Relaxed point defects in Nb12WO33 (C2)

Each is one defect in a periodic cell, named by the atoms that it adds and removes. Nearby atoms may have rearranged, and its site needn't be the most stable one. Unless it was free, the lattice is the bulk crystal's, which may come from another functional.

Ta in place of one W atom (Nb36O99TaW2, charge -1), loosely relaxed in r2SCAN:
138
Lattice="0 11.466 0 -11.2161 5.733 -0.0148 1.3762 5.733 14.8926" pbc="T T T"
W 0.001 4.724 -0.001
W 0.001 8.663 0
O -3.444 1.891 0.127
O -3.382 5.707 0.126
O -3.44 9.526 0.135
O -9.676 5.711 0.271
O -9.746 9.487 0.263
O -9.765 13.401 0.26
Nb -3.329 11.422 0.646
Nb -3.409 3.781 0.664
Nb -3.379 7.602 0.678
O -5.195 3.819 1.212
O -5.178 7.622 1.198
O -5.197 11.467 1.161
O -0.276 5.726 1.437
O -0.287 1.965 1.524
O -7.171 5.715 1.526
O -7.181 9.537 1.499
O -0.284 9.644 1.454
O -7.203 13.363 1.507
Nb -6.967 7.622 2.014
Nb -6.926 11.448 1.995
Nb -6.997 15.262 2.022
O -2.588 3.824 2.306
O -2.585 7.654 2.319
O -2.618 11.466 2.331
O -8.917 11.468 2.547
O -8.939 15.306 2.548
O -8.908 7.655 2.573
Nb -10.578 7.699 3.336
O 0.104 3.868 3.44
O 0.094 7.683 3.381
Nb -10.54 11.519 3.385
O 0.09 11.502 3.436
Nb -10.567 15.34 3.412
O -6.378 7.627 3.716
O -6.382 11.439 3.716
O -6.411 15.24 3.725
O -1.529 5.766 4.015
O -1.524 9.586 4.024
O -1.547 13.411 4.046
Nb -2.016 3.863 4.262
Nb -1.988 7.675 4.315
Nb -2.009 11.502 4.286
O -3.758 15.311 4.834
O -3.744 7.646 4.852
O -3.747 11.469 4.861
O -10.035 7.667 5.158
O -10.002 11.524 5.157
O -10.003 15.308 5.168
O -5.655 5.685 5.424
O -5.641 9.505 5.44
O -5.633 13.331 5.442
Nb -5.588 7.521 5.649
Nb -5.6 11.343 5.652
Nb -5.598 15.168 5.652
O -1.211 3.863 6.01
O -1.18 7.675 6.027
O -1.197 11.481 6.024
O -7.485 7.647 6.309
O -7.485 11.466 6.317
O -7.485 15.29 6.318
Nb -9.206 19.132 6.942
Nb -9.189 11.489 7.003
Nb -9.18 15.31 7.024
O -9.718 9.582 7.119
O -9.703 13.404 7.142
O -9.712 17.222 7.133
O -4.92 7.586 7.439
O -4.92 11.419 7.439
O -4.923 15.251 7.441
O -0.127 5.755 7.743
O -0.136 13.403 7.735
O -0.12 9.582 7.759
Nb -0.66 3.844 7.852
Nb -0.635 7.667 7.933
Nb -0.65 11.49 7.875
O -2.356 7.647 8.565
O -2.354 11.467 8.559
O -2.357 15.29 8.552
O -8.657 19.142 8.848
O -8.642 11.483 8.853
O -8.623 15.332 8.864
Nb -4.25 7.522 9.23
Nb -4.238 11.344 9.226
Nb -4.242 15.168 9.226
O -4.19 9.505 9.438
O -4.197 13.33 9.437
O -4.177 17.151 9.454
O 0.193 7.666 9.718
O 0.16 11.527 9.722
O 0.16 15.309 9.71
O -6.095 7.65 10.025
O -6.092 11.471 10.016
O -6.079 15.313 10.049
Nb -7.83 11.505 10.592
Nb -7.823 15.332 10.616
Nb -7.852 19.143 10.56
O -8.292 13.413 10.829
O -8.315 9.588 10.852
O -8.31 17.234 10.863
O -3.46 7.624 11.163
O -3.458 11.436 11.163
O -3.423 15.238 11.152
O -9.929 11.503 11.439
O -9.944 15.335 11.434
Nb 0.739 7.699 11.54
Nb 0.701 11.519 11.493
Nb 0.728 15.34 11.464
O -9.932 19.151 11.494
O -0.93 7.658 12.304
O -0.921 11.47 12.331
O -0.899 15.307 12.33
O -7.221 11.469 12.546
O -7.252 15.292 12.573
O -7.253 19.122 12.558
Nb -2.87 7.618 12.865
Nb -2.913 11.445 12.884
Nb -2.841 15.259 12.856
O -2.659 9.534 13.379
O -9.552 13.432 13.351
O -2.635 13.361 13.372
O -9.563 17.193 13.439
O -2.666 17.179 13.352
O -9.555 21.111 13.424
O -4.641 11.469 13.719
O -4.645 15.285 13.663
O -4.659 19.086 13.679
Nb -6.51 11.427 14.231
Nb -6.431 15.252 14.214
Nb -6.459 19.072 14.198
O -0.095 9.49 14.613
O -0.072 13.401 14.617
O -0.16 17.176 14.611
O -6.398 20.994 14.741
O -6.394 13.36 14.751
O -6.456 17.176 14.752
Ta -9.838 12.435 14.876

Ta in place of one W atom (Nb36O99TaW2, charge +1), loosely relaxed in r2SCAN:
138
Lattice="0 11.466 0 -11.2161 5.733 -0.0148 1.3762 5.733 14.8926" pbc="T T T"
W -0.04 8.583 0.041
O -3.469 1.895 0.113
O -3.481 5.731 0.136
O -3.393 9.553 0.123
O -9.576 5.778 0.344
O -9.753 9.43 0.297
O -9.77 13.387 0.253
O -0.794 1.088 0.502
Nb -3.425 3.795 0.632
Nb -3.435 7.629 0.704
Nb -3.431 11.455 0.673
O -5.199 3.786 1.228
O -5.237 11.44 1.158
O -5.187 7.693 1.327
O -0.222 5.756 1.415
O -7.113 5.731 1.497
O -7.212 9.549 1.546
O -0.351 9.5 1.499
O -7.205 13.365 1.534
Nb -6.99 15.275 2.049
Nb -7.041 7.648 2.066
Nb -6.986 11.452 2.06
O -2.594 3.823 2.277
O -2.541 7.644 2.297
O -2.677 11.455 2.345
O -9.015 7.617 2.449
O -8.942 15.312 2.54
O -8.922 11.471 2.587
O 0.091 3.796 3.304
O 0.124 7.659 3.448
Nb -10.568 11.479 3.404
O 0.088 11.496 3.367
Nb -10.552 15.327 3.437
Nb -10.531 7.65 3.506
O -6.36 11.463 3.743
O -6.416 15.262 3.747
O -6.547 7.627 3.795
O -1.491 13.382 3.94
O -1.522 5.734 4.011
O -1.519 9.576 4.039
Nb -2.031 3.83 4.195
Nb -2.001 7.655 4.299
Nb -2.015 11.474 4.258
O -3.764 7.65 4.794
O -3.743 15.267 4.819
O -3.713 11.474 4.943
O -9.88 7.683 5.176
O -10.016 11.419 5.167
O -10 15.361 5.184
O -5.6 5.698 5.419
O -5.618 9.518 5.43
O -5.609 13.337 5.469
Nb -5.591 7.534 5.659
Nb -5.587 11.354 5.69
Nb -5.586 15.18 5.671
O -1.177 3.797 5.949
O -1.218 7.665 6.031
O -1.123 11.536 5.978
O -7.501 11.475 6.299
O -7.473 15.306 6.317
O -7.434 7.633 6.453
Nb -9.18 11.491 7.013
Nb -9.154 15.321 7.047
O -9.687 13.404 7.118
Nb -9.134 19.136 7.141
O -9.7 9.58 7.154
O -9.699 17.24 7.172
O -4.861 7.621 7.428
O -4.911 15.289 7.446
O -5.044 11.411 7.522
O -0.127 5.752 7.682
O -0.105 13.416 7.738
Nb -0.657 3.848 7.768
O -0.111 9.59 7.786
Nb -0.653 11.5 7.834
Nb -0.625 7.671 7.908
O -2.39 11.473 8.458
O -2.339 15.283 8.525
O -2.317 7.678 8.619
O -8.581 11.467 8.894
O -8.597 15.354 8.865
O -8.684 19.204 8.966
Nb -4.22 7.547 9.218
Nb -4.211 11.364 9.244
Nb -4.2 15.191 9.22
O -4.255 13.35 9.434
O -4.188 17.176 9.446
O -4.202 9.529 9.478
O 0.273 7.542 9.667
O 0.087 11.624 9.737
O 0.157 15.401 9.694
O -6.091 7.695 10.03
O -6.059 15.355 10.054
O -6.029 11.468 10.261
Nb -7.795 11.54 10.623
Nb -7.781 15.365 10.625
Nb -7.781 19.191 10.698
O -8.283 13.435 10.794
O -8.337 9.642 10.939
O -8.292 17.282 10.866
O -3.295 11.493 11.103
O -3.5 7.623 11.18
O -3.415 15.257 11.151
O -9.961 15.406 11.318
Nb 0.683 15.334 11.42
Nb 0.72 7.823 11.48
Nb 0.711 11.579 11.473
O -9.918 19.199 11.576
O -10.014 11.536 11.756
O -0.944 7.788 12.254
O -0.907 15.249 12.34
O -0.873 11.492 12.397
O -7.252 15.309 12.584
O -7.237 19.164 12.617
Nb -2.842 11.473 12.846
O -7.579 11.572 12.774
Nb -2.854 7.634 12.854
Nb -2.872 15.28 12.867
O -9.457 13.554 13.199
O -2.593 17.197 13.34
O -2.682 9.56 13.38
O -2.703 13.376 13.409
O -9.518 17.139 13.409
O -4.707 11.429 13.481
O -9.604 21.217 13.531
O -4.649 15.375 13.682
O -4.64 19.048 13.709
Ta -9.464 11.846 13.933
Nb -6.451 15.271 14.238
Nb -6.408 11.453 14.298
Nb -6.407 19.079 14.267
O -0.095 13.336 14.586
O -0.113 17.221 14.622
O -0.1 9.523 14.657
O -6.274 13.386 14.747
O -6.483 17.181 14.797
O -6.362 20.998 14.762
W -9.813 16.177 14.873

Ta in place of one W atom (Nb36O99TaW2, charge +3), loosely relaxed in r2SCAN:
138
Lattice="0 11.466 0 -11.2161 5.733 -0.0148 1.3762 5.733 14.8926" pbc="T T T"
W -0.003 4.659 0.019
W -0.03 8.549 0.038
O -3.506 1.908 0.106
O -3.441 5.716 0.095
O -3.417 9.537 0.111
O -9.746 9.425 0.336
O -9.78 13.321 0.268
Nb -3.488 3.804 0.642
Nb -3.3 11.45 0.612
O -9.882 5.857 0.683
Nb -3.437 7.613 0.66
O -10.691 6.916 0.905
O -5.302 3.873 1.105
O -5.221 7.586 1.205
O -5.157 11.461 1.168
O -7.226 5.736 1.449
O -0.243 5.742 1.409
O -7.158 9.546 1.51
O -0.308 9.524 1.474
O -7.197 13.376 1.522
Nb -6.891 11.456 2.018
Nb -7.019 7.668 2.06
Nb -7.036 15.269 2.061
O -2.736 3.826 2.324
O -2.582 7.641 2.28
O -2.543 11.484 2.271
O -8.917 7.664 2.623
O -8.889 11.455 2.563
O -8.949 15.31 2.593
O 0.079 3.795 3.265
O 0.123 7.641 3.424
Nb -10.527 11.467 3.365
O 0.103 11.496 3.399
Nb -10.547 7.666 3.535
Nb -10.585 15.307 3.476
O -6.409 7.645 3.75
O -6.363 11.446 3.734
O -6.353 15.279 3.714
O -1.502 13.389 3.923
O -1.525 5.727 4
O -1.533 9.567 4.004
Nb -2.047 3.837 4.204
Nb -2.027 7.635 4.251
Nb -2.022 11.477 4.251
O -3.756 7.629 4.818
O -3.735 11.483 4.875
O -3.72 15.277 4.927
O -9.972 7.702 5.225
O -10.004 11.399 5.153
O -10.061 15.344 5.218
O -5.627 5.699 5.428
O -5.626 13.346 5.448
O -5.605 9.522 5.465
Nb -5.602 7.541 5.671
Nb -5.599 11.37 5.673
Nb -5.599 15.191 5.675
O -1.125 3.782 5.922
O -1.207 7.676 5.995
O -1.14 11.524 5.961
O -7.504 11.469 6.287
O -7.514 15.304 6.252
O -7.467 7.64 6.405
Nb -9.192 11.484 6.979
O -9.698 13.395 7.114
Nb -9.153 15.314 7.061
O -9.698 9.581 7.185
O -9.696 17.23 7.191
Nb -9.145 19.133 7.154
O -4.879 7.596 7.434
O -5.049 11.455 7.507
O -5.02 15.273 7.486
Nb -0.669 3.842 7.749
O -0.139 5.744 7.661
O -0.115 13.407 7.744
Nb -0.65 7.666 7.834
O -0.115 9.587 7.803
Nb -0.677 11.492 7.825
O -2.408 11.464 8.442
O -2.372 15.269 8.464
O -2.32 7.679 8.616
O -8.522 11.481 8.891
O -8.539 15.303 8.861
O -8.689 19.211 8.977
Nb -4.209 7.551 9.214
Nb -4.243 11.378 9.233
Nb -4.208 15.195 9.211
O -4.263 9.532 9.433
O -4.278 13.349 9.449
O -4.209 17.17 9.443
O 0.281 7.498 9.611
O 0.085 11.635 9.727
O 0.13 15.404 9.7
O -6.096 7.689 10.027
O -6.038 15.328 10.133
O -6.023 11.471 10.327
Nb -7.806 11.535 10.614
Nb -7.773 15.339 10.638
Nb -7.771 19.195 10.695
O -8.318 13.417 10.874
O -8.291 17.27 10.865
O -8.349 9.651 10.97
O -3.241 11.463 11.054
O -3.376 15.256 11.12
O -3.57 7.645 11.183
O -9.969 15.388 11.259
Nb 0.662 7.824 11.388
Nb 0.768 11.567 11.423
Nb 0.679 15.311 11.41
O -9.91 19.188 11.575
O -10.049 11.545 11.775
O -1.007 7.804 12.162
O -0.825 11.465 12.383
O -0.901 15.222 12.35
O -7.309 15.303 12.616
O -7.26 19.15 12.624
Nb -2.887 7.64 12.841
Nb -2.721 11.458 12.773
Nb -2.861 15.271 12.838
O -7.658 11.57 12.936
O -9.654 13.592 13.256
O -2.653 17.196 13.314
O -2.686 9.57 13.361
O -4.711 11.422 13.358
O -2.697 13.348 13.371
O -9.578 17.072 13.423
O -4.667 15.273 13.643
O -9.59 21.194 13.553
O -4.668 19.142 13.728
Ta -9.63 11.864 13.839
Nb -6.268 11.45 14.245
Nb -6.445 15.271 14.23
Nb -6.436 19.095 14.27
O -0.131 17.296 14.505
O -0.108 13.334 14.588
O -0.118 9.424 14.767
O -6.407 13.354 14.777
O -6.441 17.179 14.774
O -6.54 21.042 14.784

Ta in place of one W atom (Nb36O99TaW2, charge +2, atomic moments summing to 0.9 μB), loosely relaxed in r2SCAN:
138
Lattice="0 11.466 0 -11.2161 5.733 -0.0148 1.3762 5.733 14.8926" pbc="T T T"
W -0.037 8.568 0.035
W -11.198 10.417 -0.011
O -3.478 1.883 0.139
O -3.466 5.724 0.134
O -3.369 9.559 0.131
O -9.565 5.815 0.33
O -9.737 9.442 0.308
O -9.766 13.374 0.262
O -0.757 1.079 0.5
Nb -3.445 3.796 0.644
Nb -3.447 7.627 0.697
Nb -3.559 11.444 0.694
O -5.22 3.783 1.217
O -5.298 11.431 1.221
O -5.189 7.691 1.328
O -0.253 5.743 1.411
O -7.108 5.73 1.501
O -0.354 9.523 1.471
O -7.22 13.359 1.548
O -7.221 9.551 1.563
Nb -7.051 7.658 2.084
Nb -7.093 11.451 2.112
Nb -7.005 15.262 2.072
O -2.624 3.833 2.293
O -2.538 7.642 2.286
O -2.66 11.467 2.301
O -9.019 7.62 2.468
O -8.952 15.328 2.54
O -8.992 11.47 2.567
O 0.072 3.801 3.308
O 0.075 11.519 3.333
O 0.104 7.676 3.433
Nb -10.639 11.495 3.411
Nb -10.57 15.345 3.439
Nb -10.536 7.667 3.535
O -6.551 7.634 3.805
O -6.438 11.463 3.778
O -6.415 15.257 3.757
O -1.503 13.391 3.934
O -1.548 5.745 4.009
O -1.534 9.592 4.019
Nb -2.055 3.833 4.203
Nb -2.039 11.491 4.235
Nb -2.035 7.679 4.27
O -3.782 7.669 4.782
O -3.753 15.263 4.848
O -3.742 11.489 4.898
O -9.883 7.682 5.197
O -10.039 11.428 5.157
O -10.021 15.381 5.178
O -5.6 5.699 5.421
O -5.618 9.52 5.444
O -5.621 13.34 5.479
Nb -5.605 7.532 5.678
Nb -5.593 11.354 5.699
Nb -5.602 15.179 5.694
O -1.165 3.802 5.936
O -1.224 7.675 6.008
O -1.144 11.536 5.958
O -7.513 11.476 6.295
O -7.495 15.319 6.301
O -7.439 7.636 6.469
Nb -9.195 11.495 6.989
O -9.697 13.409 7.111
Nb -9.164 15.328 7.056
O -9.703 9.585 7.157
O -9.705 17.244 7.181
Nb -9.137 19.141 7.167
O -4.852 7.61 7.434
O -5.052 11.414 7.526
O -4.945 15.286 7.472
O -0.135 5.757 7.679
O -0.111 13.418 7.733
Nb -0.666 3.853 7.759
O -0.115 9.595 7.775
Nb -0.666 11.505 7.813
Nb -0.643 7.676 7.859
O -2.393 11.472 8.454
O -2.349 15.282 8.506
O -2.317 7.681 8.609
O -8.571 11.47 8.878
O -8.58 15.345 8.865
O -8.687 19.206 8.987
Nb -4.21 7.539 9.223
Nb -4.215 11.357 9.245
Nb -4.198 15.184 9.23
O -4.2 9.524 9.486
O -4.238 13.345 9.451
O -4.179 17.172 9.462
O 0.258 7.55 9.65
O 0.089 11.618 9.727
O 0.15 15.394 9.687
O -6.08 7.684 10.043
O -6.049 15.347 10.079
O -6.024 11.466 10.258
Nb -7.8 11.529 10.587
Nb -7.774 15.355 10.631
Nb -7.765 19.183 10.713
O -8.286 13.427 10.811
O -8.327 9.635 10.944
O -8.291 17.274 10.876
O -3.289 11.483 11.105
O -3.469 7.618 11.184
O -3.391 15.26 11.154
O -9.959 15.389 11.309
Nb 0.716 7.805 11.433
Nb 0.73 11.565 11.447
Nb 0.694 15.32 11.403
O -9.918 19.191 11.577
O -9.959 11.532 11.71
O -0.916 7.733 12.276
O -0.887 15.284 12.346
O -0.855 11.479 12.39
O -7.246 15.298 12.594
O -7.24 19.163 12.633
Nb -2.791 11.467 12.83
O -7.535 11.563 12.786
Nb -2.836 7.633 12.858
Nb -2.851 15.278 12.866
O -9.473 13.557 13.223
O -2.657 9.551 13.379
O -2.686 13.375 13.407
O -9.548 17.109 13.414
O -2.563 17.195 13.385
O -4.67 11.424 13.492
O -9.623 21.213 13.53
O -4.629 15.39 13.687
O -4.629 19.035 13.711
Ta -9.315 11.822 13.805
Nb -6.432 15.272 14.239
Nb -6.324 11.442 14.331
Nb -6.395 19.068 14.274
O -0.096 13.33 14.589
O -0.056 17.377 14.622
O -0.084 9.438 14.71
O -6.253 13.388 14.753
O -6.476 17.179 14.806
O -6.362 20.996 14.771

Zr in place of one Nb atom (Nb35O99W3Zr, charge +1), loosely relaxed in r2SCAN:
138
Lattice="0 11.466 0 -11.2161 5.733 -0.0148 1.3762 5.733 14.8926" pbc="T T T"
W -0.003 0.959 0.002
W -11.207 10.524 -0.004
W -11.213 14.336 -0.012
O -3.437 1.923 0.115
O -3.431 5.752 0.134
O -3.44 9.588 0.087
O -9.741 13.36 0.244
O -9.749 5.724 0.28
O -9.745 9.537 0.265
Nb -3.402 3.807 0.686
Nb -3.418 7.676 0.658
Nb -3.408 11.482 0.65
O -5.208 7.671 1.197
O -5.213 11.476 1.215
O -5.189 3.839 1.275
O -0.287 1.946 1.449
O -0.248 5.782 1.46
O -7.19 9.531 1.532
O -0.254 9.583 1.459
O -7.195 13.326 1.491
O -7.164 5.664 1.585
Nb -7.003 7.565 2.024
Nb -6.994 11.4 2.017
Nb -6.972 15.166 2.091
O -2.578 3.858 2.317
O -2.608 7.705 2.3
O -2.624 11.496 2.296
O -8.939 7.654 2.552
O -8.905 11.479 2.597
O -8.899 15.3 2.609
O 0.088 3.847 3.421
Nb -10.572 7.679 3.407
O 0.09 7.67 3.432
Nb -10.56 11.501 3.436
O 0.079 11.489 3.409
Nb -10.562 15.324 3.43
O -6.407 7.595 3.723
O -6.365 11.45 3.771
O -6.367 14.813 3.785
O -1.533 5.745 4.021
O -1.538 9.565 4.02
O -1.534 13.386 4.013
Nb -2.019 3.807 4.284
Nb -2.028 7.633 4.26
Nb -2.019 11.458 4.28
O -3.772 7.51 4.818
O -3.771 11.382 4.846
O -3.77 15.131 4.835
O -10.006 7.679 5.165
O -10.002 11.498 5.185
O -10.01 15.339 5.183
O -5.745 5.485 5.253
O -5.619 9.345 5.506
Nb -5.612 7.263 5.602
Nb -5.63 11.141 5.572
Nb -5.581 14.937 5.688
O -1.211 3.856 6.015
O -1.236 7.677 6.018
O -1.209 11.495 6.002
O -5.4 13.141 6.083
O -7.473 7.558 6.307
O -7.464 11.395 6.335
O -7.472 15.112 6.313
Nb -9.158 15.285 7.034
Nb -9.165 19.123 7.002
O -9.703 9.587 7.143
Nb -9.16 11.48 7.052
O -9.724 13.398 7.136
O -9.664 17.223 7.136
O -4.928 7.251 7.391
O -4.933 15.602 7.407
O -4.882 10.855 7.556
O -0.093 9.594 7.74
O -0.113 13.423 7.734
O -0.132 5.782 7.752
Nb -0.646 3.886 7.87
Nb -0.667 7.716 7.853
Nb -0.625 11.522 7.859
O -4.554 9.728 8.446
O -2.367 7.872 8.573
O -2.29 11.53 8.577
O -2.351 15.438 8.561
O -8.619 11.509 8.884
O -8.605 15.312 8.873
O -8.605 19.152 8.865
Nb -4.272 7.669 9.134
O -4.308 13.521 9.137
Nb -4.261 15.387 9.149
Zr -4.172 11.597 9.398
O -4.121 17.374 9.556
O 0.168 7.682 9.708
O 0.207 11.516 9.715
O 0.169 15.316 9.718
O -6.048 7.9 10.034
O -6.095 11.542 10.127
O -6.065 15.475 10.051
Nb -7.807 15.391 10.625
Nb -7.809 19.222 10.594
Nb -7.832 11.558 10.654
O -8.321 9.62 10.879
O -8.304 13.447 10.876
O -8.285 17.273 10.858
O -3.493 8.093 11.074
O -3.467 15.278 11.112
O -3.415 11.253 11.217
Nb 0.717 7.727 11.465
O -9.953 11.53 11.482
Nb 0.738 11.548 11.477
O -9.922 15.355 11.47
Nb 0.717 15.36 11.482
O -9.908 19.176 11.475
O -0.941 7.683 12.286
O -0.905 11.516 12.328
O -0.923 15.297 12.318
O -7.254 11.446 12.62
O -7.237 15.273 12.582
O -7.232 19.097 12.56
Nb -2.887 7.745 12.76
Nb -2.871 15.351 12.812
Nb -2.82 11.497 12.938
O -2.672 13.402 13.347
O -2.697 17.257 13.263
O -2.639 9.57 13.431
O -9.583 13.423 13.435
O -9.556 17.242 13.436
O -9.573 21.074 13.44
O -4.647 19.099 13.634
O -4.641 11.465 13.699
O -4.648 15.274 13.677
Nb -6.435 15.225 14.227
Nb -6.437 19.055 14.205
Nb -6.435 11.393 14.253
O -0.097 9.57 14.638
O -0.102 13.382 14.623
O -0.106 17.199 14.616
O -6.415 13.332 14.786
O -6.41 17.16 14.781
O -6.4 20.97 14.796

Zr in place of one Nb atom (Nb35O99W3Zr, charge +3), loosely relaxed in r2SCAN:
138
Lattice="0 11.466 0 -11.2161 5.733 -0.0148 1.3762 5.733 14.8926" pbc="T T T"
W 0 0.965 -0.001
W -11.199 10.539 -0.003
W -11.206 14.352 -0.01
O -3.427 1.905 0.106
O -3.435 9.594 0.088
O -3.415 5.749 0.167
O -9.737 13.37 0.223
O -9.745 5.729 0.262
O -9.746 9.542 0.259
Nb -3.389 3.785 0.702
Nb -3.41 7.688 0.683
Nb -3.396 11.474 0.663
O -5.196 7.679 1.217
O -5.224 11.472 1.176
O -5.179 3.83 1.269
O -7.208 13.352 1.45
O -0.276 1.946 1.454
O -0.236 5.789 1.47
O -7.207 9.527 1.498
O -0.245 9.59 1.472
O -7.146 5.675 1.596
Nb -7.027 11.413 1.892
Nb -6.989 7.577 2.048
Nb -6.958 15.181 2.096
O -2.561 3.844 2.332
O -2.589 7.721 2.325
O -2.667 11.489 2.334
O -8.933 7.651 2.564
O -8.906 11.488 2.587
O -8.889 15.312 2.62
O 0.1 3.856 3.437
Nb -10.573 7.689 3.396
Nb -10.555 11.513 3.432
O 0.07 11.499 3.421
Nb -10.555 15.335 3.423
O 0.1 7.681 3.455
O -6.398 7.651 3.746
O -6.391 11.498 3.684
O -6.348 14.818 3.781
O -1.523 5.758 4.04
O -1.533 9.578 4.048
O -1.536 13.396 4.024
Nb -2.019 3.826 4.297
Nb -2.034 7.652 4.269
Nb -2.013 11.474 4.303
O -3.77 7.55 4.86
O -3.758 11.397 4.931
O -3.767 15.181 4.861
O -10.019 7.672 5.175
O -9.966 11.502 5.186
O -10.027 15.357 5.194
O -5.772 5.538 5.262
Nb -5.698 11.212 5.414
O -5.623 9.407 5.547
Nb -5.605 7.306 5.641
Nb -5.581 14.976 5.688
O -1.194 3.855 6.025
O -1.236 7.679 6.039
O -1.186 11.521 6.015
O -5.426 13.164 6.038
O -7.468 7.597 6.339
O -7.476 15.125 6.309
O -7.439 11.41 6.387
Nb -9.164 15.283 7.017
Nb -9.181 19.126 6.98
O -9.718 9.589 7.148
Nb -9.172 11.484 7.056
O -9.749 13.398 7.142
O -9.683 17.223 7.153
O -4.936 15.61 7.432
O -4.905 7.158 7.453
O -4.912 10.937 7.531
O -0.163 5.788 7.762
O -0.097 9.585 7.751
O -0.143 13.411 7.76
Nb -0.656 3.87 7.885
Nb -0.698 7.717 7.867
Nb -0.635 11.494 7.888
O -4.704 9.816 8.209
O -2.361 11.343 8.497
O -2.431 7.951 8.573
O -2.366 15.381 8.575
O -8.645 11.516 8.888
O -8.619 15.317 8.867
O -8.623 19.156 8.861
O -4.328 13.414 9.057
Nb -4.242 7.467 9.212
Nb -4.268 15.273 9.154
Zr -4.135 11.549 9.492
O 0.143 7.668 9.709
O 0.153 11.527 9.731
O 0.183 15.333 9.713
O -4.047 17.235 9.734
O -6.018 7.973 9.947
O -6.101 11.398 10.035
O -6.056 15.411 10.042
Nb -7.823 11.542 10.65
Nb -7.81 15.384 10.607
Nb -7.792 19.227 10.556
O -8.291 13.438 10.849
O -8.26 17.282 10.827
O -8.32 9.617 10.865
O -3.512 8.113 11.084
O -3.47 15.066 11.118
O -3.358 11.3 11.263
O -9.918 15.357 11.445
Nb 0.723 7.726 11.464
O -9.935 11.53 11.471
Nb 0.746 11.554 11.496
Nb 0.72 15.359 11.487
O -9.891 19.176 11.451
O -0.938 7.691 12.274
O -0.924 15.302 12.309
O -0.88 11.529 12.357
O -7.202 19.119 12.516
O -7.217 11.468 12.59
O -7.256 15.27 12.565
Nb -2.88 7.733 12.765
Nb -2.874 15.319 12.802
Nb -2.791 11.496 13.017
O -2.711 17.247 13.205
O -9.589 13.422 13.425
O -2.641 13.401 13.407
O -9.541 17.244 13.423
O -9.573 21.079 13.43
O -2.616 9.563 13.454
O -4.639 19.114 13.643
O -4.623 11.476 13.713
O -4.654 15.279 13.665
Nb -6.428 11.409 14.245
Nb -6.44 15.211 14.201
Nb -6.435 19.091 14.178
O -0.083 9.576 14.649
O -0.087 13.386 14.643
O -0.101 17.194 14.635
O -6.413 13.332 14.785
O -6.416 17.171 14.755
O -6.404 20.993 14.779

Zr in place of one Nb atom (Nb35O99W3Zr, atomic moments summing to 0.8 μB), loosely relaxed in r2SCAN:
138
Lattice="0 11.466 0 -11.2161 5.733 -0.0148 1.3762 5.733 14.8926" pbc="T T T"
O -3.411 1.882 0.129
O -3.41 9.529 0.129
O -3.411 5.707 0.152
O -9.75 5.711 0.273
O -9.747 9.528 0.265
O -9.748 13.353 0.258
Nb -3.399 3.774 0.671
Nb -3.402 7.609 0.675
Nb -3.4 11.423 0.666
O -5.198 3.803 1.207
O -5.199 7.632 1.209
O -5.199 11.45 1.194
O -0.288 1.94 1.441
O -0.282 5.759 1.442
O -0.281 9.579 1.444
O -7.188 5.707 1.512
O -7.186 9.534 1.515
O -7.194 13.357 1.495
Nb -6.999 7.617 2.017
Nb -6.995 11.446 2.011
Nb -6.997 15.258 2.01
O -2.587 3.812 2.306
O -2.589 7.652 2.311
O -2.582 11.462 2.296
O -8.939 7.646 2.535
O -8.936 11.462 2.54
O -8.932 15.282 2.542
O 0.09 3.848 3.398
Nb -10.567 7.682 3.4
O 0.094 7.671 3.398
Nb -10.565 11.504 3.402
O 0.097 11.492 3.389
Nb -10.564 15.326 3.404
O -6.421 7.599 3.725
O -6.412 11.494 3.712
O -6.41 15.231 3.726
O -1.531 5.753 4.009
O -1.524 9.572 4.01
O -1.528 13.399 4.008
Nb -2.009 3.845 4.269
Nb -2.009 7.668 4.271
Nb -2.008 11.488 4.267
O -3.751 7.641 4.838
O -3.754 11.464 4.807
O -3.757 15.3 4.828
O -9.997 7.662 5.154
O -10.017 11.487 5.158
O -9.998 15.312 5.157
O -5.641 5.697 5.429
O -5.638 9.504 5.383
O -5.597 13.339 5.489
Nb -5.601 7.55 5.641
Nb -5.595 11.361 5.641
Nb -5.607 15.207 5.625
O -1.194 3.835 5.999
O -1.184 7.662 5.998
O -1.17 11.483 5.978
O -7.473 7.661 6.332
O -7.491 11.457 6.296
O -7.476 15.272 6.32
Nb -9.176 11.477 7.015
Nb -9.178 15.296 7.019
Nb -9.18 19.126 7.015
O -9.712 9.571 7.119
O -9.706 13.39 7.121
O -9.679 17.214 7.119
O -4.917 7.625 7.425
O -4.931 11.387 7.384
O -4.921 15.301 7.423
O -0.123 5.747 7.735
O -0.113 9.563 7.731
O -0.119 13.397 7.731
Nb -0.639 11.477 7.846
Nb -0.65 3.837 7.855
Nb -0.65 7.654 7.855
O -2.359 7.627 8.519
O -2.318 11.47 8.5
O -2.358 15.335 8.527
O -8.669 11.48 8.863
O -8.652 15.301 8.868
O -8.665 19.134 8.869
Nb -4.235 7.626 9.222
Nb -4.236 15.305 9.219
Zr -4.222 11.447 9.289
O -4.209 9.474 9.542
O -4.227 13.449 9.465
O -4.198 17.203 9.533
O 0.147 7.671 9.715
O 0.167 11.486 9.714
O 0.15 15.3 9.713
O -6.112 7.62 10.01
O -6.106 15.343 10.02
O -6.144 11.492 10.054
Nb -7.855 11.49 10.615
Nb -7.831 15.315 10.609
Nb -7.835 19.13 10.603
O -8.331 9.571 10.862
O -8.332 13.403 10.861
O -8.323 17.219 10.865
O -3.413 7.61 11.159
O -3.378 11.484 11.194
O -3.426 15.264 11.155
Nb 0.716 7.686 11.474
O -9.971 11.491 11.479
Nb 0.719 11.502 11.472
O -9.941 15.315 11.478
Nb 0.714 15.319 11.473
O -9.943 19.134 11.48
O -0.905 7.661 12.348
O -0.911 15.269 12.34
O -0.891 11.46 12.363
O -7.269 11.461 12.583
O -7.243 15.274 12.568
O -7.246 19.116 12.562
Nb -2.847 7.617 12.864
Nb -2.831 11.444 12.901
Nb -2.85 15.262 12.862
O -2.657 9.531 13.385
O -9.556 13.402 13.428
O -2.653 13.359 13.393
O -9.548 17.222 13.431
O -2.651 17.174 13.368
O -9.564 21.048 13.429
O -4.648 11.445 13.685
O -4.643 15.267 13.685
O -4.644 19.095 13.68
Nb -6.444 11.426 14.211
Nb -6.442 15.246 14.212
Nb -6.442 19.071 14.205
O -0.095 9.536 14.611
O -0.095 13.352 14.617
O -0.093 17.177 14.607
O -6.429 17.171 14.743
O -6.426 13.349 14.757
O -6.428 20.993 14.757
W 1.375 6.681 14.891
W 1.374 14.324 14.89
W -9.839 16.235 14.876
